Relaxed structures from a DFT study of the bcc W(110) / about 10 Å of melt-quenched W2B / bcc W(110) junction

They can include metastable forms and reference structures, such as a clean host or a free molecule. Learned potentials proposed many of the starting structures, and made any amorphous part.

The stack (B22W164), relaxed in r2SCAN under constraints:
186
Lattice="8.9633 0 0 -4.4816 9.507 0 0 0 44" pbc="T T F"
W 2.241 0 6.5
W 6.722 0 6.5
W 0 1.584 6.5
W 4.482 1.584 6.5
W 2.241 3.169 6.5
W 6.722 3.169 6.5
W 0 4.753 6.5
W 4.482 4.753 6.5
W -2.241 6.338 6.5
W 2.241 6.338 6.5
W 0 7.922 6.5
W 4.482 7.922 6.5
W 0 0 8.741
W 4.482 0 8.741
W 2.241 1.584 8.741
W 6.722 1.584 8.741
W 0 3.169 8.741
W 4.482 3.169 8.741
W -2.241 4.753 8.741
W 2.241 4.753 8.741
W 0 6.338 8.741
W 4.482 6.338 8.741
W -2.241 7.922 8.741
W 2.241 7.922 8.741
W 2.242 0 10.984
W 6.723 0.002 10.987
W -0.006 1.59 10.987
W 4.492 1.584 10.978
W 2.239 3.169 10.985
W 6.729 3.165 10.992
W 4.482 4.75 10.99
W 0 4.75 10.999
W -2.24 6.329 10.989
W 2.234 6.338 10.984
W -0.001 7.917 10.985
W 4.484 7.924 10.979
W 8.953 0.015 13.211
W 2.251 1.582 13.183
W 4.495 3.163 13.2
W 2.228 4.754 13.226
W -0.012 6.329 13.236
W 4.472 6.334 13.194
W -2.239 7.908 13.201
W 2.238 7.952 13.205
W 0.019 9.504 13.209
W 6.733 1.582 13.268
W -0.011 3.182 13.255
W -2.233 4.753 13.255
W 4.426 1.573 15.427
W 2.284 3.143 15.423
W 4.51 4.712 15.419
W 2.244 6.461 15.394
W -0.005 7.923 15.424
W 4.497 7.965 15.374
W -2.192 9.45 15.419
W 0.115 1.584 15.473
W 6.68 3.067 15.549
W -2.332 6.296 15.504
W -0.052 4.787 15.61
W 6.678 0.012 15.687
B 4.173 6.342 16.828
B 0.652 3.269 17.049
B -1.486 7.87 17.158
B 5.836 1.601 17.288
B -0.966 6.168 17.284
W 2.423 4.908 17.412
W 7.984 1.587 17.807
W 4.26 3.11 17.82
W -3.204 9.254 17.83
W 3.943 0.368 17.943
W 3.375 8.099 17.89
W 6.669 4.212 17.964
W 0.801 7.458 18.073
B 6.19 0.084 18.214
W 1.737 2.268 18.688
W 0.136 4.754 18.748
W 4.753 5.889 18.984
B 2.177 6.136 19.167
W -1.704 7.108 19.306
B 5.037 8.1 19.521
B -1.058 2.957 19.564
W 5.988 1.821 19.821
B 3.697 1.954 19.875
B 5.097 3.848 19.852
W 2.817 4.316 20.168
W -0.308 0.667 20.28
W 0.302 8.881 20.413
W 2.271 0.07 20.475
W 2.882 7.686 20.533
W -1.984 4.667 20.838
W 0.72 6.037 21.02
W 0.47 3.221 21.094
B 4.7 5.066 21.126
B 2.546 2.266 21.197
B 6.789 0.173 21.334
W 5.356 7.171 21.466
B 5.411 0.942 21.947
W 4.584 2.979 22.009
B -2.837 8.895 22.456
W 7.267 2.129 22.559
W -1.243 7.089 22.633
W 3.217 6.403 22.925
W 3.817 9.118 22.946
W 3.592 0.282 23.032
W 1.204 1.549 23.05
W 2.281 4.041 22.966
W 1.279 8.256 22.964
W 5.717 5.073 23.179
B 0.939 6.047 23.154
W -0.424 4.325 23.509
B 5.34 1.587 23.627
W -3.081 8.331 24.513
W 6.024 3.16 25.137
B 1.439 1.047 25.218
W 5.995 0.149 25.287
W -0.713 1.573 25.263
W 3.684 1.729 25.265
W 3.816 4.829 25.256
W -1.893 5.842 25.266
W 1.301 6.243 25.269
W 3.466 7.876 25.333
W 1.465 3.267 25.373
W -0.57 8.163 25.364
B -0.13 4.673 25.916
B 5.133 6.548 25.924
B -2.165 9.495 26.125
W 1.489 1.575 27.512
W 5.99 1.685 27.524
W -0.773 3.221 27.514
W 3.74 3.213 27.541
W 5.911 4.822 27.537
W -2.995 7.935 27.475
W 8.176 0.026 27.566
W 1.509 4.764 27.624
W -0.693 6.342 27.591
W 3.644 6.362 27.615
W 1.487 7.97 27.592
W 3.847 0.068 27.668
W 1.492 0.033 29.791
W 5.988 0.047 29.821
W -0.746 1.625 29.778
W 3.733 1.641 29.813
W 1.485 3.195 29.811
W 5.973 3.21 29.8
W -0.763 4.781 29.808
W 3.73 4.787 29.818
W -2.994 6.378 29.797
W 1.487 6.377 29.834
W -0.757 7.959 29.82
W 3.737 7.97 29.809
W 3.731 0.04 32.049
W 8.219 0.041 32.043
W 1.489 1.621 32.039
W 5.977 1.627 32.04
W -0.752 3.204 32.041
W 3.732 3.207 32.046
W 1.487 4.79 32.048
W 5.971 4.794 32.044
W -0.756 6.372 32.048
W 3.734 6.377 32.045
W -2.99 7.962 32.041
W 1.49 7.964 32.043
W 1.491 0.039 34.29
W 5.973 0.039 34.29
W -0.749 1.624 34.29
W 3.732 1.624 34.29
W 1.491 3.208 34.29
W 5.973 3.208 34.29
W -0.749 4.793 34.29
W 3.732 4.793 34.29
W -2.99 6.377 34.29
W 1.491 6.377 34.29
W -0.749 7.962 34.29
W 3.732 7.962 34.29
W 3.732 0.039 36.531
W 8.214 0.039 36.531
W 1.491 1.624 36.531
W 5.973 1.624 36.531
W -0.749 3.208 36.531
W 3.732 3.208 36.531
W 1.491 4.793 36.531
W 5.973 4.793 36.531
W -0.749 6.377 36.531
W 3.732 6.377 36.531
W -2.99 7.962 36.531
W 1.491 7.962 36.531

The stack (B22W164), relaxed in r2SCAN under constraints:
186
Lattice="8.9633 0 0 -4.4816 9.507 0 0 0 44" pbc="T T F"
W 2.241 0 6.5
W 6.722 0 6.5
W 0 1.584 6.5
W 4.482 1.584 6.5
W 2.241 3.169 6.5
W 6.722 3.169 6.5
W 0 4.753 6.5
W 4.482 4.753 6.5
W -2.241 6.338 6.5
W 2.241 6.338 6.5
W 0 7.922 6.5
W 4.482 7.922 6.5
W 0 0 8.741
W 4.482 0 8.741
W 2.241 1.584 8.741
W 6.722 1.584 8.741
W 0 3.169 8.741
W 4.482 3.169 8.741
W -2.241 4.753 8.741
W 2.241 4.753 8.741
W 0 6.338 8.741
W 4.482 6.338 8.741
W -2.241 7.922 8.741
W 2.241 7.922 8.741
W 6.717 0.003 10.989
W -0.007 1.59 10.98
W 4.482 1.582 10.981
W 2.238 3.169 10.98
W 6.724 3.173 10.993
W -0.008 4.756 10.993
W 4.487 4.754 10.988
W -2.239 6.335 10.995
W 2.235 6.337 10.987
W -0.003 7.916 10.993
W 4.481 7.926 10.984
W -2.243 9.501 10.985
W -0.005 0.02 13.19
W 2.236 1.585 13.193
W 6.719 1.585 13.227
W -0.005 3.181 13.238
W 4.483 3.157 13.189
W 2.233 4.743 13.205
W 4.488 6.338 13.202
W -2.239 7.917 13.231
W 2.233 7.932 13.215
W -0.004 9.486 13.224
W -2.231 4.755 13.264
W -0.007 6.316 13.26
W 2.204 0.001 15.421
W 4.494 1.544 15.43
W 2.343 3.13 15.424
W 4.47 4.731 15.438
W 2.321 6.301 15.411
W 4.416 8.012 15.406
W 6.746 0.056 15.485
W -0.029 1.676 15.472
W 6.638 3.22 15.502
W 0.068 7.789 15.482
W 0.052 4.747 15.626
W -2.327 6.399 15.586
B 4.063 6.378 16.964
B -1.604 8.187 16.994
B 0.869 3.026 17.069
B 0.96 6.121 17.211
W 0.129 9.371 17.569
W 2.403 7.867 17.701
W 2.304 1.415 17.787
W -1.122 3.513 17.836
W 2.628 4.65 17.81
W 4.598 2.701 17.908
W -0.254 0.705 17.961
W 5.621 5.109 18.041
W -0.99 6.321 18.009
W -3.521 7.931 17.954
B 3.932 6.451 18.71
B 0.934 3.018 18.759
B -1.539 8.447 18.766
W 6.431 0.94 19.082
B 6.228 3.207 19.267
B 3.973 1.028 19.576
B 2.409 6.61 19.561
W 0.716 5.174 19.672
W 0.26 8.196 20.044
B 8.455 0.475 20.3
W -0.682 2.544 20.312
W 1.798 0.237 20.366
W 2.476 2.828 20.376
W 4.117 5.003 20.408
W -2.382 7.198 20.536
W 3.974 7.914 20.519
W -1.896 4.752 20.595
W 5.181 2.523 21.052
B 4.156 0.504 21.31
B -0.4 6.278 21.511
W 6.569 0.264 21.612
B 2.392 4.691 21.673
W 1.843 6.808 21.715
W 0.401 4.174 22.248
B 5.546 4.525 22.187
W 0.043 1.18 22.483
W -0.376 8.212 22.703
W 4.286 6.168 22.929
W 2.631 1.2 22.968
W 6.969 2.973 23.002
W -3.05 8.332 22.985
W 3.664 3.537 23.097
W -1.89 5.855 23.297
B 2.066 5.145 23.385
W 3.296 8.622 23.735
W 5.171 1.082 23.814
B 2.142 6.751 23.905
W 0.732 3.015 24.541
B -1.282 4.079 24.886
W 0.324 5.738 24.977
W 0.964 0.494 25.289
W 7.411 1.657 25.289
W 5.488 3.967 25.27
W -1.121 8.808 25.316
W 3.173 5.454 25.433
W 5.397 7.091 25.386
W 3.251 2.316 25.53
W 1.453 8.076 25.508
B -1.885 5.596 25.693
B 5.05 0.769 26.045
B 3.689 8.733 25.989
B 1.625 4.04 26.19
W -1.134 3.965 27.25
W -1.159 7.069 27.469
W 1.023 2.349 27.565
W 5.547 2.379 27.61
W 5.534 5.523 27.585
W 3.289 7.157 27.65
W -3.437 8.662 27.642
W 3.235 0.769 27.663
W 7.786 0.756 27.699
W 3.335 3.957 27.703
W 1.119 5.618 27.663
W 0.974 8.803 27.843
W 7.783 2.392 29.841
W 1.043 3.947 29.839
W 5.571 3.962 29.837
W -1.178 5.531 29.797
W 1.05 0.777 29.878
W 5.523 0.827 29.937
W 3.283 2.373 29.893
W 3.315 5.542 29.893
W 1.045 7.12 29.915
W 5.552 7.108 29.856
W -1.22 8.694 29.889
W 3.297 8.706 29.919
W 3.29 0.785 32.118
W 7.778 0.795 32.117
W 1.05 2.372 32.102
W 5.543 2.385 32.111
W -1.178 3.959 32.09
W 3.299 3.954 32.103
W 1.051 5.534 32.108
W 5.546 5.538 32.1
W -1.188 7.114 32.101
W 3.3 7.122 32.115
W -3.427 8.706 32.113
W 1.051 8.709 32.127
W 1.058 0.786 34.356
W 5.54 0.786 34.356
W 3.299 2.37 34.356
W 7.78 2.37 34.356
W 1.058 3.954 34.356
W 5.54 3.954 34.356
W -1.183 5.539 34.356
W 3.299 5.539 34.356
W 1.058 7.123 34.356
W 5.54 7.123 34.356
W -1.183 8.708 34.356
W 3.299 8.708 34.356
W 3.299 0.786 36.596
W 7.78 0.786 36.596
W 1.058 2.37 36.596
W 5.54 2.37 36.596
W -1.183 3.954 36.596
W 3.299 3.954 36.596
W 1.058 5.539 36.596
W 5.54 5.539 36.596
W -1.183 7.123 36.596
W 3.299 7.123 36.596
W -3.424 8.708 36.596
W 1.058 8.708 36.596

The stack (B22W164), relaxed in r2SCAN under constraints:
186
Lattice="8.9633 0 0 -4.4816 9.507 0 0 0 44" pbc="T T F"
W 2.241 0 6.5
W 6.722 0 6.5
W 0 1.584 6.5
W 4.482 1.584 6.5
W 2.241 3.169 6.5
W 6.722 3.169 6.5
W 0 4.753 6.5
W 4.482 4.753 6.5
W -2.241 6.338 6.5
W 2.241 6.338 6.5
W 0 7.922 6.5
W 4.482 7.922 6.5
W 0 0 8.741
W 4.482 0 8.741
W 2.241 1.584 8.741
W 6.722 1.584 8.741
W 0 3.169 8.741
W 4.482 3.169 8.741
W -2.241 4.753 8.741
W 2.241 4.753 8.741
W 0 6.338 8.741
W 4.482 6.338 8.741
W -2.241 7.922 8.741
W 2.241 7.922 8.741
W 0.006 1.577 10.991
W 4.48 1.58 10.989
W 2.24 3.163 10.982
W 6.723 3.166 10.979
W -0.001 4.753 10.984
W 4.481 4.754 10.979
W -2.241 6.344 10.988
W 2.241 6.342 10.984
W -0.002 7.924 10.993
W 4.486 7.925 10.993
W -2.241 9.5 10.994
W 2.242 9.503 10.992
W 2.239 1.567 13.24
W 6.734 1.573 13.217
W 0.002 3.16 13.204
W 4.48 3.151 13.191
W 2.235 4.757 13.199
W 6.716 4.761 13.203
W -0.003 6.346 13.217
W 4.479 6.354 13.216
W 2.254 7.93 13.239
W 0.002 9.506 13.231
W 4.484 9.496 13.244
W -2.248 7.935 13.263
W 6.734 3.149 15.395
W 2.245 3.176 15.415
W -0.004 4.756 15.418
W 4.46 4.784 15.373
W 0.012 7.943 15.448
W 0.034 1.542 15.463
W 4.476 1.598 15.453
W -2.213 6.332 15.464
W 2.194 6.37 15.462
W 2.254 9.483 15.498
W 4.479 7.881 15.619
W -2.227 9.499 15.573
B 4.942 6.016 17.141
W 6.649 1.631 17.6
W 0.107 3.065 17.594
W 4.481 3.482 17.613
W -2.157 4.614 17.622
W 2.127 4.843 17.596
W -0.182 6.479 17.729
W 0.056 9.372 17.722
W 2.525 1.709 17.821
B -2.552 6.731 17.832
W -0.075 0.256 17.908
B 4.822 7.576 17.92
W 2.283 7.864 17.958
W -2.252 8.604 18.785
B 4.773 1.725 18.865
B 2.954 6.115 19.125
B 1.265 6.077 19.436
B -1.693 6.274 19.41
B 8.045 1.892 19.472
W 5.031 5.87 19.604
W -0.324 4.196 19.824
W 6.155 3.174 19.909
W 6.343 0.26 19.955
W 1.175 1.692 20.227
W 2.411 4.111 20.174
W -0.075 7.704 20.398
W 4.562 8.686 20.563
W 3.806 1.159 20.663
B -2.481 7.375 20.713
B -2.173 9.102 20.978
W 2.597 6.984 21.064
B 0.814 5.55 21.196
W -1.58 5.566 21.647
B 5.665 1.802 21.653
W 7.96 1.305 21.792
W 4.546 4.166 21.775
B 2.578 2.696 21.931
B 4.985 6.639 21.858
W 0.471 3.637 22.663
W 6.74 3.333 22.903
W -2.068 7.962 22.883
W 1.479 0.926 22.954
B 3.537 6.097 23.026
W 1.481 9.504 23.085
W 0.866 6.547 23.168
W 3.857 8.252 23.243
W 4.114 1.807 23.377
W 2.754 4.187 23.731
B -0.903 5.116 23.803
W 5.684 5.71 23.974
B -0.235 8.217 23.971
B 6.345 1.991 24.49
B 5.427 0.837 25.288
W 4.751 3.541 25.338
W 3.324 0.19 25.381
W 7.866 0.493 25.398
W 1.18 2.065 25.391
W 3.409 6.488 25.388
W -3.445 8.337 25.443
W -1.247 3.597 25.468
W 0.956 5.099 25.483
W -1.208 6.727 25.459
W 1.297 8.088 25.519
B 2.675 3.702 26.002
B 6.285 2.032 26.233
B 6.154 5.149 26.18
W 5.626 0.39 27.619
W 3.381 2.019 27.616
W 1.176 0.398 27.671
W 1.133 3.55 27.724
W 3.396 5.099 27.696
W 1.168 6.704 27.75
W 5.634 6.716 27.722
W -1.088 8.295 27.711
W 3.413 8.299 27.66
W 7.948 1.953 27.768
W 5.724 3.551 27.826
W -1.059 5.151 27.771
W 3.42 0.384 29.922
W 7.892 0.364 29.937
W 1.188 1.954 29.948
W 3.423 3.54 29.944
W -3.317 8.312 29.935
W 1.176 8.303 29.943
W 5.653 1.941 29.97
W -1.054 3.546 29.99
W 1.179 5.133 29.965
W 5.65 5.158 29.99
W -1.071 6.735 29.974
W 3.414 6.724 29.952
W 1.177 0.382 32.182
W 5.657 0.378 32.19
W 3.417 1.963 32.187
W 7.901 1.96 32.195
W 1.181 3.548 32.194
W 5.655 3.549 32.201
W -1.064 5.138 32.199
W 3.415 5.133 32.194
W 1.176 6.722 32.192
W 5.654 6.726 32.199
W -1.068 8.309 32.185
W 3.417 8.302 32.187
W 3.417 0.381 34.44
W 7.899 0.381 34.44
W 1.176 1.965 34.44
W 5.658 1.965 34.44
W -1.064 3.55 34.44
W 3.417 3.55 34.44
W 1.176 5.134 34.44
W 5.658 5.134 34.44
W -1.064 6.719 34.44
W 3.417 6.719 34.44
W -3.305 8.303 34.44
W 1.176 8.303 34.44
W 1.176 0.381 36.681
W 5.658 0.381 36.681
W 3.417 1.965 36.681
W 7.899 1.965 36.681
W 1.176 3.55 36.681
W 5.658 3.55 36.681
W -1.064 5.134 36.681
W 3.417 5.134 36.681
W 1.176 6.719 36.681
W 5.658 6.719 36.681
W -1.064 8.303 36.681
W 3.417 8.303 36.681

One of the parted halves (BW60), relaxed in r2SCAN with the first 24 atoms held:
61
Lattice="8.9633 0 0 -4.4816 9.507 0 0 0 44" pbc="T T F"
W 2.241 0 6.5
W 6.722 0 6.5
W 0 1.584 6.5
W 4.482 1.584 6.5
W 2.241 3.169 6.5
W 6.722 3.169 6.5
W 0 4.753 6.5
W 4.482 4.753 6.5
W -2.241 6.338 6.5
W 2.241 6.338 6.5
W 0 7.922 6.5
W 4.482 7.922 6.5
W 0 0 8.741
W 4.482 0 8.741
W 2.241 1.584 8.741
W 6.722 1.584 8.741
W 0 3.169 8.741
W 4.482 3.169 8.741
W -2.241 4.753 8.741
W 2.241 4.753 8.741
W 0 6.338 8.741
W 4.482 6.338 8.741
W -2.241 7.922 8.741
W 2.241 7.922 8.741
W 0.001 1.587 10.983
W 4.481 1.583 10.983
W 2.237 3.172 10.981
W 6.726 3.172 10.982
W 0 4.756 10.987
W 4.482 4.754 10.984
W -2.236 6.338 10.99
W 2.236 6.338 10.99
W 0 7.92 10.988
W 4.481 7.922 10.984
W -2.237 9.504 10.981
W 2.237 9.504 10.982
W 0.001 0.037 13.191
W 2.241 1.585 13.22
W 6.722 1.585 13.22
W 4.481 3.132 13.191
W 0.001 3.186 13.23
W 2.247 4.755 13.246
W 6.717 4.753 13.246
W 4.482 6.338 13.217
W -2.247 7.921 13.246
W 2.246 7.923 13.246
W -0.001 9.49 13.23
W 0 6.338 13.261
W 2.266 0.001 15.392
W 6.697 0.003 15.388
W 0.003 1.585 15.368
W 4.478 1.584 15.368
W 2.216 3.168 15.391
W 6.748 3.167 15.388
W 4.482 4.66 15.389
W 0 4.784 15.408
W -0.001 7.893 15.408
W 4.481 8.017 15.389
W -2.308 6.337 15.496
W 2.308 6.339 15.496
B 4.482 6.338 16.632

One of the parted halves (B21W104), relaxed in r2SCAN with the first 24 atoms held:
125
Lattice="8.9633 0 0 -4.4816 9.507 0 0 0 44" pbc="T T F"
W 1.491 0.039 34.29
W 5.973 0.039 34.29
W -0.749 1.624 34.29
W 3.732 1.624 34.29
W 1.491 3.208 34.29
W 5.973 3.208 34.29
W -0.749 4.793 34.29
W 3.732 4.793 34.29
W -2.99 6.377 34.29
W 1.491 6.377 34.29
W -0.749 7.962 34.29
W 3.732 7.962 34.29
W 3.732 0.039 36.531
W 8.214 0.039 36.531
W 1.491 1.624 36.531
W 5.973 1.624 36.531
W -0.749 3.208 36.531
W 3.732 3.208 36.531
W 1.491 4.793 36.531
W 5.973 4.793 36.531
W -0.749 6.377 36.531
W 3.732 6.377 36.531
W -2.99 7.962 36.531
W 1.491 7.962 36.531
B 0.435 3.202 17.019
W 2.117 4.617 17.199
B -1.225 8.016 17.357
B 5.785 1.786 17.521
B -0.911 6.354 17.516
B 6.167 0.139 17.561
W 8.017 1.521 17.647
W -3.072 9.181 17.827
W 3.422 8.263 17.936
W 4.117 3.202 18.011
W 6.62 4.02 18.049
W 4 0.461 18.249
W 0.818 7.581 18.195
W 1.659 2.259 18.634
W 0.114 4.826 18.682
B 2.436 6.174 18.733
W 4.781 5.927 18.921
B -0.941 2.874 19.425
W -1.743 7.131 19.423
B 5.078 8.152 19.519
W 5.988 1.881 19.923
B 5.045 3.887 19.896
B 3.648 2.053 19.987
W 8.56 0.7 20.1
W 2.774 4.422 20.151
W 2.859 7.667 20.422
W 2.161 0.154 20.537
W 0.241 8.853 20.519
W -1.994 4.652 20.783
W 0.709 6.024 20.992
W 0.411 3.217 21.061
B 4.673 5.12 21.103
B 2.493 2.364 21.244
B 6.768 0.156 21.314
W 5.379 7.18 21.455
B 5.394 0.945 21.986
W 4.532 3.018 22.047
B -2.809 8.875 22.498
W 7.258 2.098 22.581
W -1.226 7.058 22.649
W 3.256 6.312 22.841
W 3.826 9.091 22.892
W 1.193 1.536 23.043
W 2.207 4.013 22.982
W 1.326 8.2 22.976
W 3.621 0.23 23.112
W 5.797 5.071 23.141
B 0.945 6.024 23.125
W -0.43 4.313 23.51
B 5.315 1.613 23.638
W -3.092 8.318 24.54
W 6.038 3.16 25.134
B 1.451 1.038 25.209
W 3.847 4.833 25.212
W 1.309 6.232 25.248
W 6 0.151 25.276
W -0.707 1.559 25.258
W 3.689 1.74 25.278
W -1.9 5.83 25.29
W 3.463 7.86 25.306
W 1.46 3.256 25.393
W -0.561 8.154 25.382
B -0.123 4.668 25.907
B 5.125 6.545 25.935
B -2.157 9.492 26.127
W 1.49 1.572 27.513
W 5.992 1.681 27.519
W -0.778 3.224 27.51
W 3.742 3.213 27.543
W 5.899 4.821 27.541
W -2.994 7.931 27.479
W 8.18 0.024 27.559
W 1.513 4.768 27.624
W -0.687 6.342 27.588
W 3.64 6.36 27.617
W 1.495 7.969 27.586
W 3.851 0.067 27.669
W 1.494 0.033 29.792
W 5.991 0.047 29.819
W -0.744 1.624 29.775
W 3.734 1.641 29.813
W 1.485 3.195 29.809
W 5.975 3.209 29.802
W -0.762 4.781 29.806
W 3.731 4.787 29.819
W -2.992 6.378 29.799
W 1.488 6.377 29.834
W -0.754 7.958 29.821
W 3.737 7.969 29.808
W 3.734 0.039 32.049
W 8.22 0.041 32.043
W 1.49 1.62 32.039
W 5.978 1.626 32.039
W -0.75 3.204 32.041
W 3.732 3.207 32.047
W 1.488 4.79 32.047
W 5.972 4.793 32.044
W -0.754 6.372 32.049
W 3.735 6.377 32.045
W -2.989 7.962 32.041
W 1.492 7.964 32.043

One of the parted halves (B4W71), relaxed in r2SCAN with the first 24 atoms held:
75
Lattice="8.9633 0 0 -4.4816 9.507 0 0 0 44" pbc="T T F"
W 2.241 0 6.5
W 6.722 0 6.5
W 0 1.584 6.5
W 4.482 1.584 6.5
W 2.241 3.169 6.5
W 6.722 3.169 6.5
W 0 4.753 6.5
W 4.482 4.753 6.5
W -2.241 6.338 6.5
W 2.241 6.338 6.5
W 0 7.922 6.5
W 4.482 7.922 6.5
W 0 0 8.741
W 4.482 0 8.741
W 2.241 1.584 8.741
W 6.722 1.584 8.741
W 0 3.169 8.741
W 4.482 3.169 8.741
W -2.241 4.753 8.741
W 2.241 4.753 8.741
W 0 6.338 8.741
W 4.482 6.338 8.741
W -2.241 7.922 8.741
W 2.241 7.922 8.741
W 2.238 0.003 10.989
W 6.725 0.003 10.989
W 0 1.585 10.984
W 4.481 1.585 10.983
W 2.244 3.166 10.988
W 6.718 3.167 10.988
W 0 4.751 10.983
W 4.482 4.753 10.987
W -2.244 6.339 10.985
W 2.243 6.339 10.985
W 0.001 7.927 10.985
W 4.481 7.929 10.989
W 4.482 0.006 13.223
W 2.241 1.582 13.228
W 6.722 1.583 13.226
W 0 3.165 13.211
W 4.481 3.171 13.233
W 2.242 4.749 13.211
W 6.72 4.749 13.211
W 0 6.341 13.21
W 4.481 6.336 13.233
W -2.244 7.93 13.222
W 2.245 7.93 13.223
W 4.481 9.493 13.243
W 0 4.734 15.443
W -2.189 6.338 15.421
W 2.188 6.337 15.422
W 0 7.926 15.436
W 2.236 0.006 15.503
W 6.727 0.004 15.503
W -0.001 1.576 15.485
W 4.483 1.61 15.482
W 2.231 3.174 15.478
W 6.731 3.174 15.477
W 4.481 4.84 15.483
W 4.484 7.897 15.528
B 3.638 6.206 17.242
B 5.326 6.211 17.238
W 4.481 3.278 17.631
W -2.105 4.676 17.616
W 2.1 4.676 17.615
W -0.001 6.358 17.604
W -2.256 7.935 17.615
W 2.256 7.934 17.614
W -0.001 9.458 17.64
W -0.002 0.18 17.718
W -0.003 3.08 17.652
W 2.339 1.622 17.767
W 6.619 1.622 17.771
B 4.481 7.52 17.941
B 4.479 1.624 18.908

One of the parted halves (B18W93), relaxed in r2SCAN with the first 24 atoms held:
111
Lattice="8.9633 0 0 -4.4816 9.507 0 0 0 44" pbc="T T F"
W 3.417 0.381 34.44
W 7.899 0.381 34.44
W 1.176 1.965 34.44
W 5.658 1.965 34.44
W -1.064 3.55 34.44
W 3.417 3.55 34.44
W 1.176 5.134 34.44
W 5.658 5.134 34.44
W -1.064 6.719 34.44
W 3.417 6.719 34.44
W -3.305 8.303 34.44
W 1.176 8.303 34.44
W 1.176 0.381 36.681
W 5.658 0.381 36.681
W 3.417 1.965 36.681
W 7.899 1.965 36.681
W 1.176 3.55 36.681
W 5.658 3.55 36.681
W -1.064 5.134 36.681
W 3.417 5.134 36.681
W 1.176 6.719 36.681
W 5.658 6.719 36.681
W -1.064 8.303 36.681
W 3.417 8.303 36.681
B 2.706 5.85 19.117
B -2.084 5.571 19.449
B 1.075 5.883 19.552
B 7.995 1.67 19.666
W 4.73 5.876 19.796
B -2.491 7.276 19.921
W 6.243 3.288 19.977
W -0.293 3.899 19.955
W 6.326 0.208 20.242
B -2.178 8.97 20.221
W 1.204 1.639 20.442
W 2.294 4.136 20.423
W -0.286 7.642 20.537
W 4.596 8.627 20.604
W 3.794 0.895 20.931
W 2.394 7.107 20.906
B 0.649 5.546 21.216
B 5.656 1.878 21.658
W -1.668 5.619 21.655
W 4.522 4.112 21.79
W 7.937 1.292 21.936
B 4.861 6.613 21.896
B 2.584 2.621 21.988
W 0.427 3.677 22.677
W -1.96 8.073 22.752
W 6.717 3.386 22.923
B 3.436 6.095 22.965
W 1.357 9.401 23.005
W 1.441 0.97 23.089
W 0.931 6.513 23.2
W 3.853 8.226 23.188
W 4.113 1.808 23.425
W 2.734 4.18 23.726
B -0.925 5.132 23.808
W 5.64 5.754 23.963
B -0.251 8.157 24.008
B 6.343 2.007 24.48
B 5.452 0.829 25.275
W 3.357 0.169 25.407
W 7.863 0.486 25.36
W 1.191 2.072 25.447
W 4.764 3.569 25.355
W 3.393 6.503 25.386
W -1.223 6.724 25.437
W -3.428 8.344 25.386
W -1.244 3.598 25.487
W 0.957 5.094 25.507
W 1.299 8.082 25.524
B 2.689 3.711 26.015
B 6.287 2.034 26.232
B 6.158 5.156 26.177
W 5.637 0.394 27.624
W 3.392 2.02 27.625
W 3.424 8.298 27.645
W 1.179 0.39 27.66
W 1.14 3.555 27.743
W 3.399 5.105 27.701
W 5.639 6.72 27.712
W -1.084 8.289 27.711
W 7.951 1.95 27.764
W 5.725 3.553 27.833
W -1.06 5.148 27.78
W 1.168 6.704 27.757
W 3.422 0.384 29.92
W 7.898 0.363 29.936
W 3.427 3.54 29.949
W -3.313 8.311 29.933
W 1.18 8.304 29.943
W 5.659 1.942 29.971
W 1.189 1.952 29.95
W -1.052 3.546 29.994
W 1.183 5.134 29.97
W 5.653 5.159 29.991
W -1.068 6.735 29.976
W 3.416 6.727 29.95
W 1.18 0.381 32.182
W 5.658 0.377 32.189
W 3.421 1.963 32.188
W 7.902 1.96 32.196
W 1.183 3.547 32.196
W 5.657 3.549 32.203
W -1.062 5.138 32.2
W 3.418 5.134 32.195
W 1.179 6.724 32.194
W 5.655 6.727 32.198
W -1.065 8.309 32.185
W 3.42 8.303 32.187

One of the parted halves (W60), relaxed in r2SCAN with the first 24 atoms held:
60
Lattice="8.9633 0 0 -4.4816 9.507 0 0 0 44" pbc="T T F"
W 2.241 0 6.5
W 6.722 0 6.5
W 0 1.584 6.5
W 4.482 1.584 6.5
W 2.241 3.169 6.5
W 6.722 3.169 6.5
W 0 4.753 6.5
W 4.482 4.753 6.5
W -2.241 6.338 6.5
W 2.241 6.338 6.5
W 0 7.922 6.5
W 4.482 7.922 6.5
W 0 0 8.741
W 4.482 0 8.741
W 2.241 1.584 8.741
W 6.722 1.584 8.741
W 0 3.169 8.741
W 4.482 3.169 8.741
W -2.241 4.753 8.741
W 2.241 4.753 8.741
W 0 6.338 8.741
W 4.482 6.338 8.741
W -2.241 7.922 8.741
W 2.241 7.922 8.741
W 2.242 0 10.985
W 6.724 0 10.985
W 0.002 1.585 10.985
W 4.483 1.584 10.985
W 2.242 3.169 10.985
W 6.724 3.169 10.985
W 0.001 4.753 10.985
W 4.483 4.753 10.985
W -2.239 6.338 10.985
W 2.242 6.338 10.985
W 0.002 7.922 10.985
W 4.483 7.922 10.985
W 0.003 0 13.232
W 4.485 0 13.232
W 2.244 1.584 13.232
W 6.725 1.584 13.232
W 0.003 3.169 13.232
W 4.485 3.169 13.232
W -2.238 4.753 13.232
W 2.244 4.753 13.232
W 0.003 6.338 13.232
W 4.485 6.338 13.232
W -2.238 7.922 13.232
W 2.244 7.922 13.232
W 2.246 0 15.389
W 6.726 0 15.39
W 0.004 1.584 15.39
W 4.486 1.585 15.39
W 2.244 3.169 15.389
W 6.727 3.168 15.39
W 0.004 4.753 15.39
W 4.485 4.753 15.39
W -2.237 6.337 15.39
W 2.245 6.338 15.39
W 0.004 7.922 15.39
W 4.486 7.922 15.39
